Relaxed crystal structures

CeIrGeO (P4/nmm), relaxed in r2SCAN:
{"group": "P4/nmm", "origin": 2, "cell": {"a": 4.087, "c": 8.293}, "sites": [["Ce", "2c", 0.25, 0.25, 0.3586], ["Ir", "2a", 0.75, 0.25, 0], ["Ge", "2c", 0.25, 0.25, 0.8383], ["O", "2b", 0.75, 0.25, 0.5]]}

NdRuAsO (P4/nmm), relaxed in r2SCAN:
{"group": "P4/nmm", "origin": 2, "cell": {"a": 4.089, "c": 8.388}, "sites": [["Nd", "2c", 0.25, 0.25, 0.3624], ["Ru", "2a", 0.75, 0.25, 0], ["As", "2c", 0.25, 0.25, 0.8455], ["O", "2b", 0.75, 0.25, 0.5]]}

ThRuAsN (P4/nmm), relaxed in r2SCAN:
{"group": "P4/nmm", "origin": 2, "cell": {"a": 4.117, "c": 8.487}, "sites": [["Th", "2c", 0.25, 0.25, 0.3663], ["Ru", "2a", 0.75, 0.25, 0], ["As", "2c", 0.25, 0.25, 0.8494], ["N", "2b", 0.75, 0.25, 0.5]]}
